Relaxed structures: In0.375Al0.625Sb/In0.5625Ga0.4375Sb on In0.9375Ga0.0625Sb(001)

Each layer is strained to the substrate's lattice, and an alloy is one quasirandom cell.

Bulk In0.375Al0.625Sb, strained in its (001) plane (In0.375Al0.625Sb), relaxed in r2SCAN+rVV10:
{"group": "Pm", "cell": {"a": 9.194, "b": 9.194, "c": 12.149, "beta": 90.0}, "sites": [["Al", "1a", 0.5032, 0, 0.0584], ["Al", "1b", 0.503, 0.5, 0.059], ["Al", "1b", 0.5031, 0.5, 0.5661], ["Al", "1b", 0.997, 0.5, 0.0596], ["Al", "2c", 0.2532, 0.2531, 0.8166], ["Al", "2c", 0.7467, 0.2531, 0.3088], ["Al", "2c", 0.7471, 0.2531, 0.8157], ["In", "1a", 0.5038, 0, 0.5661], ["In", "1a", 0.9959, 0, 0.5662], ["In", "1a", 0.9973, 0, 0.0589], ["In", "1b", 0.996, 0.5, 0.5663], ["In", "2c", 0.2533, 0.2535, 0.3085], ["Sb", "1a", 0.2498, 0, 0.4374], ["Sb", "1a", 0.2604, 0, 0.9333], ["Sb", "1a", 0.7399, 0, 0.9293], ["Sb", "1a", 0.7497, 0, 0.4251], ["Sb", "1b", 0.2501, 0.5, 0.9412], ["Sb", "1b", 0.2599, 0.5, 0.4455], ["Sb", "1b", 0.7393, 0.5, 0.4332], ["Sb", "1b", 0.7501, 0.5, 0.9373], ["Sb", "2c", 0.5011, 0.2602, 0.6938], ["Sb", "2c", 0.5095, 0.2501, 0.1777], ["Sb", "2c", 0.9907, 0.2603, 0.1858], ["Sb", "2c", 0.9992, 0.25, 0.7018]]}

Bulk In0.5625Ga0.4375Sb, strained in its (001) plane (7 Ga, 9 In and 16 Sb atoms), relaxed in r2SCAN+rVV10:
32
Lattice="9.1938 0 0 0 9.1938 0 0 0 12.3596" pbc="T T T"
Ga 4.64 4.636 0.818
In 9.165 4.629 0.821
In 4.631 9.161 0.822
In 9.156 9.152 0.828
Sb 2.395 4.698 2.287
Sb 6.811 4.598 2.394
Sb 2.298 9.083 2.423
Sb 6.89 0.003 2.528
In 2.314 2.343 3.884
Ga 6.878 2.352 3.899
Ga 2.314 6.838 3.878
Ga 6.878 6.847 3.888
Sb 4.595 6.808 5.333
Sb 9.193 6.793 5.305
Sb 4.698 2.391 5.435
Sb 9.091 2.402 5.405
Ga 4.628 4.635 6.897
Ga 9.158 4.633 6.89
In 4.629 9.163 6.907
In 9.155 9.163 6.903
Sb 2.296 4.601 8.286
Sb 6.894 4.697 8.394
Sb 2.306 0.005 8.476
Sb 6.88 9.088 8.583
In 6.876 2.348 10.02
In 2.319 2.36 10.019
In 2.319 6.842 10.016
Ga 6.881 6.837 10.014
Sb 9.091 6.878 11.504
Sb 0.002 2.304 11.615
Sb 4.705 6.792 11.584
Sb 4.598 2.406 11.697

A superlattice of the two layers (15 Al, 11 Ga, 22 In and 48 Sb atoms), relaxed in r2SCAN:
96
Lattice="9.1938 0 0 0 9.1938 0 0 0 36.7625" pbc="T T T"
Al 4.609 4.641 0.702
Al 9.179 4.645 0.693
Al 4.611 9.144 0.717
In 9.181 9.145 0.698
Sb 2.297 4.686 2.131
Sb 6.894 4.707 2.161
Sb 2.391 9.105 2.232
Sb 6.803 9.088 2.262
In 2.329 2.329 3.728
In 6.863 2.33 3.729
Al 2.326 6.863 3.735
Al 6.868 6.865 3.77
Sb 0.008 6.891 5.164
Sb 0 2.294 5.299
Sb 4.588 6.796 5.263
Sb 4.595 2.389 5.401
In 0.002 4.627 6.871
Al 4.593 4.623 6.876
In 0.002 9.155 6.872
In 4.593 9.158 6.876
Sb 2.39 4.605 8.429
Sb 6.803 4.606 8.425
Sb 2.297 9.187 8.526
Sb 6.896 9.186 8.521
Al 2.324 2.326 9.919
Al 6.869 2.326 9.919
Al 2.324 6.869 9.911
Al 6.868 6.869 9.91
Sb 0.001 2.39 11.339
Sb 0 6.801 11.298
Sb 4.595 2.299 11.428
Sb 4.596 6.893 11.388
Al 0.002 4.619 12.862
Al 4.595 4.619 12.865
In 0.002 9.171 12.873
Al 4.595 9.169 12.867
Sb 2.3 4.677 14.318
Sb 6.894 4.671 14.306
Sb 2.401 9.113 14.413
Sb 6.794 9.119 14.402
In 2.336 2.327 15.922
In 6.858 2.327 15.921
Al 2.332 6.866 15.903
Al 6.866 6.866 15.873
Sb 9.18 6.905 17.282
Sb 4.617 6.799 17.403
Sb 0.001 2.28 17.486
Sb 4.597 2.399 17.607
Ga 4.62 4.658 19.036
In 9.177 4.654 18.991
In 9.17 9.128 19.048
In 4.617 9.139 19.054
Sb 2.381 4.699 20.511
Sb 6.819 4.621 20.581
Sb 2.295 9.082 20.662
Sb 6.895 9.18 20.733
In 2.31 2.346 22.107
Ga 6.882 2.357 22.091
Ga 2.311 6.835 22.107
Ga 6.882 6.845 22.11
Sb 9.191 6.797 23.534
Sb 4.705 2.393 23.642
Sb 9.085 2.402 23.621
Sb 4.598 6.809 23.554
Ga 4.634 4.634 25.113
Ga 9.154 4.633 25.108
In 4.634 9.167 25.13
In 9.152 9.166 25.13
Sb 2.297 4.601 26.502
Sb 6.895 4.696 26.618
Sb 2.306 0.01 26.7
Sb 6.882 9.091 26.813
In 2.32 2.368 28.243
In 2.318 6.839 28.238
Ga 6.883 6.834 28.243
In 6.879 2.354 28.251
Sb 9.092 6.87 29.741
Sb 0.004 2.313 29.846
Sb 4.705 6.791 29.811
Sb 4.599 2.412 29.92
Ga 4.642 4.636 31.412
In 9.162 4.626 31.438
In 4.635 9.167 31.397
In 9.153 9.156 31.408
Sb 2.411 4.697 32.897
Sb 6.793 4.591 33.017
Sb 2.301 9.087 32.983
Sb 6.889 0.013 33.103
In 2.332 2.322 34.47
Ga 6.853 2.33 34.527
Ga 2.337 6.862 34.459
Ga 6.859 6.871 34.476
Sb 0.004 6.8 35.851
Sb 9.11 2.392 35.988
Sb 4.595 6.899 35.963
Sb 4.673 2.29 36.1
